Relaxed structures from a DFT study of an O vacancy near the interface of amorphous Al2O3 on amorphous In3GaZn2O8

They can include metastable forms and reference structures, such as a clean host or a free molecule. Learned potentials proposed many of the starting structures, and made any amorphous part.

A reaction's end (Al52Ga10HIn30O157Zn20, charge +1), relaxed in r2SCAN:
270
Lattice="11 0 0 0 11 0 0 0 26.1985" pbc="T T T"
O 0.319 10.046 0.223
O 5.411 7.146 0.341
O 7.531 9.467 0.266
In 8.223 3.527 0.409
In 2.534 3.737 0.644
Zn 6.908 0.238 0.787
Zn 3.603 0.341 0.759
O 9.16 5.222 0.966
Ga 5.69 5.303 0.972
O 6.018 3.264 1.122
In 3.43 7.465 1.091
O 1.307 7.714 1.121
In 9.389 9.106 1.099
O 3.831 5.226 1.389
In 0.061 6.019 1.43
O 9.177 2.246 1.701
Zn 0.044 2.402 1.65
O 3.267 9.672 1.723
O 3.296 2.04 1.897
Zn 1.336 9.724 1.967
O 1.015 3.982 2.262
O 5.843 0.138 2.41
O 9.462 7.479 2.404
O 0.869 0.786 2.573
O 8.86 10.522 2.581
Zn 8.426 5.74 2.709
O 6.49 5.751 2.655
In 5.355 2.149 2.758
O 3.937 7.274 3.137
Zn 4.141 5.201 3.4
Ga 10.325 0.084 3.539
Ga 2.351 1.549 3.474
Zn 8.877 2.735 3.535
O 0.58 6.514 3.606
O 0.251 9.433 3.632
In 4.27 9.466 3.57
O 7.166 1.978 3.927
O 9.428 4.527 3.99
Ga 10.2 7.73 4.125
In 7.262 10.72 4.146
O 4.737 3.539 4.16
O 6.152 8.942 4.176
O 3.544 0.371 4.276
In 0.652 4.441 4.313
Zn 2.322 7.121 4.294
O 10.049 1.518 4.607
In 6.415 6.914 4.57
O 2.671 5.288 4.807
O 1.775 2.59 4.882
O 8.538 7.148 5.003
O 2.948 8.716 5.218
Zn 1.184 9.491 5.386
In 6.306 2.889 5.615
O 6.845 5.013 5.648
O 8.853 10.182 5.564
O 10.846 8.102 5.9
Zn 4.309 0.518 6.049
O 6.343 0.506 5.982
In 8.954 5.004 6.053
In 3.12 3.922 6.221
O 0.109 4.861 6.292
O 5.153 6.945 6.263
In 9.157 1.061 6.479
Zn 1.172 1.604 6.521
O 4.502 2.401 6.596
O 8.122 2.971 6.74
In 8.881 8.426 6.851
O 1.172 10.67 6.864
Zn 0.383 6.578 7.077
In 3.884 8.265 7.132
Zn 5.864 5.489 7.306
O 10.608 2.016 7.512
O 4.296 10.31 7.609
O 2.114 2.848 7.744
O 9.357 6.433 7.651
O 1.782 7.771 7.873
O 7.164 8.749 7.989
In 6.428 10.766 8.003
O 4.165 4.734 8.067
Ga 0.927 9.483 8.221
O 8.357 0.565 8.388
In 3.993 2.546 8.697
O 10.169 9.161 8.791
O 5.946 1.72 8.909
In 7.778 2.785 8.85
O 6.823 4.835 8.903
In 0.369 3.027 9.113
O 4.373 8.033 9.24
Zn 8.634 5.606 9.252
O 9.433 3.86 9.726
Zn 2.266 7.517 9.827
O 1.808 9.656 9.845
In 6.553 8.161 9.916
In 3.945 10.112 9.871
O 3.251 1.08 9.994
In 4.802 5.221 10.043
In 9.262 0.08 10.181
O 6.067 10.209 10.207
Ga 10.146 8.059 10.341
O 10.849 1.349 10.392
O 1.815 3.753 10.404
O 8.494 7.203 10.416
O 0.515 6.907 10.619
Zn 1.494 0.445 10.669
O 4.62 3.261 10.71
Zn 5.948 1.65 10.914
O 7.949 1.681 10.887
O 3.19 6.324 11.062
O 6.007 6.486 11.164
O 9.854 9.519 11.525
Ga 2.992 2.773 11.571
In 9.227 2.955 11.879
In 1.408 5.322 11.853
O 3.721 9.525 12.013
Zn 7.867 6.4 12.156
O 2.109 1.301 12.323
In 4.476 7.469 12.316
O 10.826 4.011 12.469
O 5.296 1.218 12.668
O 7.98 4.555 12.676
O 6.249 8.557 12.678
Zn 5.529 10.334 12.723
O 2.899 4.111 12.844
O 10.024 1.41 13.318
Ga 9.936 8.961 13.304
O 8.71 7.567 13.507
Ga 0.843 1.442 13.603
In 2.478 9.485 13.683
O 0.639 8.397 13.76
O 0.903 5.682 14.016
O 3.412 7.563 14.042
Ga 5.877 1.978 14.207
O 5.607 3.836 14.25
Al 10.993 4.219 14.193
Al 7.383 4.182 14.277
Zn 3.783 4.451 14.417
O 7.685 2.409 14.464
In 7.143 8.539 14.572
O 6.334 10.485 14.647
O 1.326 10.968 14.606
O 1.006 2.887 14.73
O 9.415 9.923 14.824
Al 0.761 7.095 14.966
In 9.15 1.079 15.219
O 9.608 4.413 15.289
O 7.309 5.632 15.387
O 3.051 9.393 15.8
O 4.062 5.777 15.933
O 10.212 7.252 15.876
Al 3.636 7.636 15.886
O 5.634 7.68 15.939
O 5.254 1.564 15.956
Al 8.991 5.954 16.004
O 1.923 6.875 16.243
Al 6.14 0.047 16.285
O 3.052 3.538 16.307
Al 9.762 8.957 16.312
Al 1.798 10.545 16.301
Al 5.781 5.868 16.419
Al 1.283 2.627 16.474
O 8.073 8.466 16.607
O 10.46 2.019 16.687
O 7.831 0.362 16.776
Al 2.418 5.21 16.76
O 2.152 1.16 16.891
Al 4.58 2.879 16.972
O 0.277 9.72 16.974
O 0.737 4.275 17.104
O 5.753 4.199 17.243
Al 9.813 3.607 17.256
O 5.466 9.844 17.378
Al 6.532 8.303 17.481
O 8.907 5.193 17.609
O 8.061 2.873 17.696
O 3.846 7.76 17.904
O 6.619 6.448 17.985
Al 7.302 4.424 18.1
Al 7.87 1.247 18.299
Al 4.035 9.437 18.331
O 2.511 10.305 18.315
O 4.257 2.075 18.498
O 2.586 5.311 18.522
Al 2.658 1.191 18.714
Al 0.823 9.569 18.712
O 1.436 2.489 18.913
O 6.45 0.594 19.135
O 10.197 3.477 19.115
Al 1.113 4.343 19.078
Al 2.791 6.96 19.078
O 6.904 8.625 19.228
O 1.363 7.978 19.259
O 10.097 8.998 19.252
O 9.184 0.936 19.425
O 0.045 5.729 19.45
Al 10.821 1.855 19.536
O 0.453 0.08 19.681
Al 7.224 6.895 19.667
O 7.532 4.62 19.854
Al 9.428 4.995 19.908
Al 10.642 7.387 19.917
Al 5.09 1.514 20.016
O 8.906 6.762 20.054
O 4.508 9.484 20.07
Al 6.276 9.987 20.25
Al 9.603 10.391 20.163
O 3.382 0.847 20.434
O 3.525 6.756 20.685
O 1.81 4.317 20.93
O 6.021 6.352 20.857
O 5.886 2.852 20.98
H 8.007 10.155 21
Al 6.248 4.608 21.239
O 0.336 1.915 21.3
O 5.75 0.38 21.4
Al 0.762 0.203 21.549
O 1.871 9.83 21.523
Al 3.631 10.31 21.471
O 9.85 4.619 21.612
O 0.073 7.426 21.645
Al 2.923 5.463 21.706
Al 4.952 7.523 21.693
O 6.27 8.812 21.849
O 10.163 10.458 21.83
Al 1.298 3.102 22.09
Al 6.549 1.736 22.28
O 4.327 4.555 22.311
Al 1.6 8.174 22.378
Al 0.079 5.759 22.516
O 3.588 8.526 22.516
O 8.181 2.336 22.699
Al 7.559 9.618 22.659
O 7.179 4.852 22.798
O 1.869 6.362 22.814
O 2.667 2.37 22.994
Al 8.836 4.146 22.995
O 3.945 10.956 23.231
O 0.919 0.392 23.444
O 0.625 4.079 23.355
Al 4.08 3.293 23.493
O 5.097 6.805 23.49
O 8.913 8.883 23.5
Al 10.364 9.998 23.513
O 7.106 0.114 23.556
O 5.526 2.258 23.678
O 9.742 5.864 23.744
Al 2.575 0.814 23.85
O 0.673 8.805 23.867
Al 6.439 5.82 24.098
Al 4.096 8.129 24.166
Al 8.534 1.532 24.272
Al 5.405 10.977 24.272
Al 9.173 7.345 24.432
O 9.336 3.36 24.625
O 9.787 0.326 24.651
O 5.391 9.234 24.747
O 7.461 7.109 24.81
Al 0.06 3.84 24.987
O 3.94 3.346 25.273
O 2.784 8.071 25.301
Al 0.498 0.594 25.413
O 6.357 4.642 25.424
O 2.317 0.546 25.531
O 7.417 1.83 25.633
Al 5.65 2.638 25.58
Al 0.964 8.395 25.62
O 5.167 0.803 25.839
O 10.198 7.762 25.793
Al 6.499 8.272 25.765
O 0.483 2.329 25.881
O 0.979 4.97 25.976

A reaction's end (Al52Ga10HIn30O157Zn20, charge +1), relaxed in r2SCAN:
270
Lattice="11 0 0 0 11 0 0 0 26.1985" pbc="T T T"
O 0.335 10.076 0.214
O 7.543 9.499 0.272
In 8.231 3.557 0.398
O 5.433 7.162 0.356
In 2.534 3.761 0.638
Zn 6.926 0.275 0.787
Zn 3.618 0.362 0.754
O 9.171 5.242 0.98
Ga 5.7 5.321 0.98
O 6.019 3.284 1.117
In 3.441 7.481 1.095
O 1.315 7.746 1.131
In 9.403 9.13 1.093
O 3.837 5.244 1.393
In 0.065 6.052 1.423
Zn 0.041 2.435 1.647
O 9.175 2.269 1.698
O 3.279 9.694 1.721
O 3.304 2.061 1.896
Zn 1.345 9.743 1.963
O 1.02 4.008 2.259
O 5.851 0.162 2.404
O 9.463 7.507 2.408
O 0.871 0.812 2.563
O 8.868 10.542 2.581
O 6.495 5.759 2.67
Zn 8.433 5.76 2.716
In 5.363 2.172 2.755
O 3.937 7.288 3.143
Zn 4.137 5.21 3.401
Ga 10.337 0.106 3.528
Ga 2.357 1.566 3.468
Zn 8.877 2.747 3.534
O 0.578 6.533 3.611
O 0.26 9.456 3.635
In 4.268 9.476 3.574
O 7.168 1.99 3.935
O 9.429 4.537 3.994
Ga 10.199 7.751 4.129
In 7.263 10.729 4.142
O 4.734 3.548 4.167
O 6.152 8.952 4.17
O 3.532 0.376 4.28
In 0.651 4.457 4.31
Zn 2.321 7.134 4.296
O 10.048 1.526 4.612
In 6.412 6.924 4.575
O 2.671 5.301 4.812
O 1.772 2.601 4.878
O 8.537 7.155 5.008
O 2.954 8.721 5.23
Zn 1.19 9.501 5.387
In 6.304 2.894 5.624
O 8.839 10.181 5.574
O 6.841 5.018 5.657
O 10.843 8.116 5.907
O 6.334 0.505 5.983
Zn 4.303 0.519 6.05
In 8.951 5.011 6.053
In 3.12 3.924 6.218
O 0.107 4.862 6.295
O 5.169 6.964 6.281
In 9.148 1.062 6.477
Zn 1.17 1.605 6.512
O 4.498 2.401 6.599
O 8.124 2.974 6.746
In 8.87 8.429 6.86
O 1.191 10.67 6.87
Zn 0.381 6.582 7.072
In 3.881 8.268 7.147
Zn 5.862 5.493 7.313
O 10.613 1.977 7.528
O 4.286 10.319 7.622
O 2.11 2.851 7.739
O 9.355 6.437 7.653
O 1.78 7.769 7.881
O 7.168 8.755 8.029
In 6.418 10.765 8.009
O 4.164 4.734 8.07
Ga 0.925 9.482 8.221
O 8.346 0.565 8.386
In 3.985 2.545 8.7
O 10.167 9.159 8.796
O 5.937 1.718 8.912
In 7.775 2.778 8.857
O 6.821 4.826 8.909
In 0.367 3.016 9.109
Zn 8.632 5.598 9.247
O 4.362 8.042 9.263
O 9.435 3.852 9.724
Zn 2.269 7.5 9.833
O 1.792 9.661 9.851
In 3.924 10.123 9.877
O 3.219 1.098 10.019
In 6.552 8.176 9.964
In 4.812 5.201 10.05
In 9.254 0.058 10.168
O 6.045 10.227 10.22
Ga 10.15 8.037 10.337
O 10.818 1.356 10.423
O 1.808 3.719 10.412
O 8.495 7.186 10.423
O 0.521 6.891 10.629
Zn 1.455 0.428 10.696
O 4.622 3.245 10.715
Zn 5.955 1.654 10.927
O 7.949 1.662 10.893
O 3.191 6.293 11.062
O 6.01 6.467 11.179
O 9.848 9.499 11.52
Ga 2.989 2.712 11.562
In 9.267 2.909 11.872
In 1.419 5.286 11.864
O 3.706 9.509 12.009
Zn 7.878 6.33 12.14
In 4.47 7.455 12.307
O 2.095 1.252 12.351
O 10.825 4.004 12.498
O 6.247 8.576 12.629
O 5.281 1.211 12.68
O 7.973 4.492 12.668
Zn 5.509 10.336 12.696
O 2.887 4.044 12.844
Ga 9.93 8.921 13.287
O 10.037 1.397 13.355
O 8.697 7.524 13.492
Ga 0.859 1.409 13.66
O 0.626 8.357 13.747
In 2.46 9.466 13.671
O 0.941 5.633 14.05
O 3.384 7.523 14.014
Ga 5.865 1.928 14.241
Al 0.011 4.18 14.226
O 5.59 3.789 14.267
Al 7.367 4.127 14.266
Zn 3.753 4.378 14.425
O 7.671 2.365 14.505
In 7.149 8.543 14.519
O 1.305 10.914 14.638
O 6.337 10.472 14.66
O 1.008 2.849 14.79
O 9.381 9.88 14.802
Al 0.765 7.065 14.963
In 9.166 1.059 15.245
O 9.606 4.382 15.301
O 7.292 5.576 15.375
O 3.082 9.37 15.754
O 4.035 5.742 15.914
O 10.206 7.215 15.857
Al 3.629 7.614 15.851
O 5.627 7.628 15.852
O 5.25 1.513 15.995
Al 8.969 5.929 15.983
O 1.924 6.887 16.249
Al 6.172 0.016 16.31
O 3.032 3.511 16.348
Al 9.762 8.924 16.281
Al 1.825 10.488 16.331
Al 5.752 5.793 16.377
Al 1.282 2.613 16.563
O 8.079 8.4 16.613
O 10.45 2.01 16.737
O 7.867 0.305 16.805
Al 2.398 5.205 16.753
O 2.105 1.109 16.927
Al 4.534 2.808 17.015
O 0.248 9.69 16.985
O 0.706 4.314 17.082
Al 9.818 3.616 17.247
O 5.728 4.139 17.245
Al 6.49 8.21 17.376
O 5.533 9.773 17.392
O 8.844 5.17 17.594
O 8.07 2.811 17.722
O 3.876 7.747 17.899
O 6.521 6.453 17.954
Al 7.281 4.318 18.078
Al 7.931 1.189 18.334
Al 4.09 9.416 18.349
O 2.56 10.214 18.254
O 4.195 1.995 18.523
O 2.573 5.344 18.512
Al 0.773 9.627 18.734
Al 2.52 1.097 18.782
O 1.443 2.583 18.834
Al 2.749 7.001 19.05
O 10.171 3.493 19.114
Al 1.115 4.384 19.074
H 8.043 8.684 19.117
O 6.473 0.589 19.155
O 1.297 8.005 19.22
O 7.07 8.574 19.196
O 0.036 5.762 19.445
O 10.055 9.129 19.39
O 0.774 0.251 19.543
O 9.265 0.882 19.452
Al 10.841 1.866 19.5
Al 7.191 6.63 19.64
O 7.463 4.706 19.817
Al 9.445 5.012 19.888
Al 10.63 7.436 19.923
Al 5.054 1.499 20.024
O 8.887 6.787 19.975
O 4.622 9.464 20.073
Al 6.378 10.058 20.354
Al 9.215 10.358 20.407
O 3.353 0.811 20.477
O 3.478 6.823 20.672
O 1.803 4.348 20.925
O 5.958 6.359 20.856
O 5.882 2.856 20.962
O 0.367 1.943 21.262
Al 6.114 4.611 21.309
Al 0.842 0.225 21.439
O 5.702 0.412 21.425
O 1.895 9.797 21.476
Al 3.668 10.293 21.495
O 9.814 4.66 21.6
O 0.064 7.431 21.645
Al 2.909 5.506 21.678
Al 4.953 7.575 21.693
O 10.26 10.513 21.795
O 6.287 8.828 21.886
Al 1.301 3.121 22.084
Al 6.546 1.75 22.29
O 4.334 4.58 22.259
Al 1.599 8.185 22.371
Al 0.068 5.776 22.515
O 3.611 8.555 22.533
Al 7.65 9.681 22.569
O 8.18 2.364 22.694
O 7.154 4.88 22.795
O 1.871 6.379 22.815
O 2.68 2.417 22.996
Al 8.814 4.167 22.987
O 0.605 4.1 23.338
O 3.962 10.973 23.252
O 0.965 0.407 23.41
Al 4.086 3.343 23.494
O 5.096 6.808 23.498
O 8.972 8.952 23.503
Al 10.438 10.067 23.483
O 7.107 0.147 23.56
O 5.545 2.345 23.671
O 9.738 5.903 23.74
Al 2.597 0.851 23.846
O 0.704 8.828 23.863
Al 6.464 5.863 24.114
Al 4.105 8.13 24.182
Al 8.528 1.542 24.261
Al 5.423 10.954 24.285
Al 9.197 7.407 24.413
O 9.824 0.381 24.629
O 9.329 3.399 24.621
O 7.484 7.159 24.802
O 5.377 9.238 24.788
Al 0.053 3.877 24.98
O 3.951 3.401 25.27
O 2.79 8.067 25.31
Al 0.516 0.635 25.412
O 6.391 4.681 25.437
O 2.33 0.6 25.532
O 7.427 1.853 25.634
Al 5.658 2.662 25.569
Al 0.976 8.418 25.618
O 5.175 0.832 25.822
O 10.217 7.78 25.797
Al 6.517 8.296 25.778
O 0.489 2.371 25.879
O 0.982 5.003 25.966

A reaction's end (Al52Ga10HIn30O157Zn20, charge +1), relaxed in HSE06:
270
Lattice="11 0 0 0 11 0 0 0 26.1985" pbc="T T T"
O 0.312 10.037 0.219
O 5.403 7.158 0.324
O 7.528 9.45 0.264
In 8.248 3.504 0.414
In 2.56 3.74 0.657
Zn 6.886 0.212 0.772
Zn 3.602 0.344 0.752
O 9.179 5.192 0.977
Ga 5.702 5.321 0.962
O 6.052 3.269 1.114
In 3.429 7.472 1.075
O 1.306 7.687 1.092
In 9.377 9.085 1.095
O 3.85 5.225 1.383
In 0.073 5.996 1.422
Zn 0.069 2.385 1.635
O 9.2 2.243 1.71
O 3.267 9.669 1.726
O 3.308 2.036 1.905
Zn 1.335 9.72 1.955
O 1.032 3.971 2.263
O 5.855 0.151 2.411
O 9.485 7.464 2.386
O 0.88 0.78 2.583
O 6.497 5.776 2.647
O 8.868 10.487 2.592
In 5.389 2.152 2.737
Zn 8.436 5.73 2.709
O 3.917 7.271 3.113
Zn 4.147 5.183 3.396
Ga 10.333 0.07 3.527
Ga 2.368 1.538 3.482
Zn 8.894 2.704 3.547
O 0.585 6.493 3.592
O 0.26 9.423 3.629
In 4.249 9.444 3.575
O 7.173 1.962 3.938
O 9.433 4.507 3.994
O 4.768 3.518 4.133
Ga 10.213 7.718 4.107
O 6.135 8.946 4.162
In 7.258 10.712 4.155
O 3.527 0.336 4.29
In 0.659 4.431 4.304
Zn 2.33 7.089 4.287
O 10.048 1.476 4.621
In 6.433 6.926 4.572
O 2.687 5.257 4.814
O 1.778 2.581 4.883
O 8.54 7.151 4.978
O 2.941 8.686 5.219
Zn 1.186 9.477 5.395
In 6.305 2.889 5.603
O 6.854 5.009 5.642
O 8.824 10.182 5.593
O 10.834 8.092 5.884
Zn 4.332 0.517 6.046
O 6.354 0.508 5.995
In 8.957 4.984 6.041
In 3.093 3.908 6.247
O 5.167 6.949 6.248
O 0.109 4.866 6.265
In 9.147 1.054 6.494
Zn 1.157 1.598 6.529
O 4.505 2.412 6.591
O 8.103 2.961 6.744
In 8.883 8.413 6.832
O 1.153 10.659 6.87
Zn 0.365 6.577 7.068
In 3.886 8.253 7.117
Zn 5.857 5.476 7.291
O 10.589 2.055 7.491
O 9.337 6.412 7.626
O 4.325 10.283 7.593
O 2.115 2.829 7.765
O 1.778 7.764 7.861
O 7.178 8.749 7.964
In 6.443 10.76 8.007
O 4.159 4.722 8.063
Ga 0.923 9.472 8.226
O 8.359 0.57 8.416
In 4.001 2.524 8.693
In 7.771 2.787 8.849
O 10.174 9.135 8.782
O 5.953 1.718 8.929
O 6.809 4.831 8.902
In 0.347 3.002 9.124
Zn 8.624 5.598 9.243
O 4.378 8.008 9.203
O 9.416 3.845 9.734
Zn 2.231 7.52 9.821
O 1.826 9.636 9.835
In 3.96 10.077 9.848
In 6.54 8.128 9.852
O 3.291 1.033 9.955
In 4.769 5.234 10.027
In 9.252 0.11 10.216
O 6.068 10.153 10.192
O 10.887 1.296 10.341
Ga 10.114 8.07 10.342
O 1.756 3.789 10.41
O 8.472 7.198 10.409
O 0.482 6.924 10.638
Zn 1.548 0.444 10.659
O 4.568 3.278 10.699
Zn 5.928 1.676 10.925
O 7.953 1.704 10.911
O 3.166 6.337 11.051
O 5.969 6.506 11.136
O 9.82 9.525 11.53
Ga 2.945 2.857 11.578
In 9.182 2.997 11.918
In 1.361 5.357 11.857
O 3.705 9.52 12.022
Zn 7.823 6.448 12.17
O 2.106 1.366 12.301
In 4.448 7.468 12.307
O 10.802 4.017 12.485
O 5.338 1.2 12.678
O 7.95 4.591 12.701
O 6.205 8.518 12.742
Zn 5.521 10.312 12.728
O 2.878 4.184 12.846
O 10.036 1.438 13.333
Ga 9.924 8.978 13.315
O 8.686 7.606 13.522
Ga 0.857 1.46 13.603
In 2.478 9.46 13.701
O 0.626 8.415 13.783
O 0.856 5.71 14
O 3.411 7.556 14.05
Ga 5.893 1.956 14.224
Al 10.992 4.226 14.205
O 5.592 3.812 14.264
Al 7.351 4.187 14.29
Zn 3.775 4.438 14.434
O 7.692 2.424 14.463
In 7.122 8.548 14.6
O 1.374 10.987 14.591
O 1.022 2.905 14.735
O 6.344 10.498 14.666
O 9.433 9.953 14.834
Al 0.745 7.102 14.977
In 9.157 1.099 15.224
O 9.627 4.418 15.32
O 7.308 5.62 15.413
O 3.043 9.382 15.811
O 10.197 7.262 15.886
Al 3.628 7.627 15.894
O 5.269 1.565 15.973
O 4.065 5.778 15.953
Al 8.993 5.951 16.018
O 5.635 7.675 15.959
O 1.918 6.857 16.238
Al 6.156 0.052 16.305
O 3.063 3.54 16.315
Al 9.759 8.973 16.311
Al 1.803 10.551 16.299
Al 5.779 5.871 16.443
Al 1.284 2.632 16.482
O 8.067 8.494 16.61
O 10.465 2.032 16.681
O 7.843 0.385 16.781
Al 2.426 5.209 16.779
O 2.15 1.164 16.896
Al 4.59 2.882 16.982
O 0.282 9.726 16.971
O 0.752 4.276 17.117
Al 9.823 3.616 17.261
O 5.759 4.202 17.261
O 5.472 9.844 17.386
Al 6.535 8.305 17.49
O 8.919 5.2 17.625
O 8.074 2.886 17.707
O 3.838 7.76 17.91
O 6.63 6.451 17.995
Al 7.313 4.434 18.105
Al 7.881 1.26 18.305
Al 4.032 9.438 18.324
O 2.513 10.312 18.312
O 4.259 2.076 18.503
O 2.587 5.315 18.535
Al 2.662 1.194 18.716
Al 0.828 9.572 18.707
O 1.441 2.49 18.919
O 6.459 0.604 19.134
O 10.212 3.483 19.12
Al 1.114 4.345 19.085
Al 2.791 6.963 19.089
O 6.903 8.624 19.233
O 10.106 9.002 19.248
O 1.366 7.984 19.263
O 9.197 0.943 19.424
Al 10.831 1.86 19.541
O 0.052 5.734 19.457
O 0.456 0.081 19.682
Al 7.231 6.897 19.675
O 7.54 4.629 19.857
Al 9.436 5.004 19.905
Al 10.647 7.392 19.917
Al 5.095 1.515 20.018
O 8.913 6.768 20.049
O 4.508 9.495 20.061
Al 6.272 9.992 20.242
Al 9.621 10.399 20.155
O 3.388 0.849 20.432
O 3.532 6.753 20.691
O 1.814 4.321 20.938
O 6.028 6.352 20.864
O 5.886 2.86 20.984
H 8.01 10.165 20.992
Al 6.268 4.61 21.239
O 0.348 1.914 21.301
O 5.76 0.389 21.395
O 1.873 9.834 21.525
Al 3.63 10.312 21.464
Al 0.763 0.203 21.551
O 9.851 4.624 21.609
O 0.074 7.43 21.643
Al 2.925 5.465 21.716
Al 4.955 7.523 21.695
O 6.265 8.822 21.837
O 10.164 10.461 21.823
Al 1.302 3.105 22.092
Al 6.554 1.744 22.278
O 4.317 4.559 22.339
Al 1.598 8.176 22.375
Al 0.079 5.761 22.507
O 3.586 8.53 22.507
Al 7.552 9.631 22.643
O 8.181 2.35 22.701
O 7.182 4.856 22.802
O 1.863 6.367 22.809
O 2.662 2.373 23.006
Al 8.846 4.164 23.002
O 3.945 10.96 23.22
O 0.92 0.39 23.44
O 0.621 4.082 23.352
O 7.109 0.124 23.542
Al 4.079 3.287 23.505
O 5.098 6.822 23.487
O 8.9 8.886 23.481
Al 10.354 9.992 23.502
O 5.522 2.244 23.679
O 9.737 5.871 23.728
Al 2.574 0.809 23.844
O 0.665 8.807 23.86
Al 6.43 5.824 24.093
Al 4.096 8.149 24.158
Al 5.408 0.003 24.254
Al 8.54 1.54 24.261
Al 9.167 7.351 24.413
O 9.785 0.322 24.632
O 9.345 3.363 24.624
O 5.396 9.252 24.731
O 7.459 7.11 24.797
Al 0.074 3.813 24.983
O 3.947 3.33 25.283
O 2.786 8.086 25.292
Al 0.498 0.574 25.392
O 6.342 4.654 25.419
O 2.317 0.527 25.52
O 7.426 1.838 25.621
Al 5.666 2.644 25.578
Al 0.956 8.396 25.611
Al 6.494 8.274 25.741
O 5.178 0.803 25.835
O 10.186 7.773 25.774
O 0.475 2.299 25.867
O 0.991 4.929 25.984
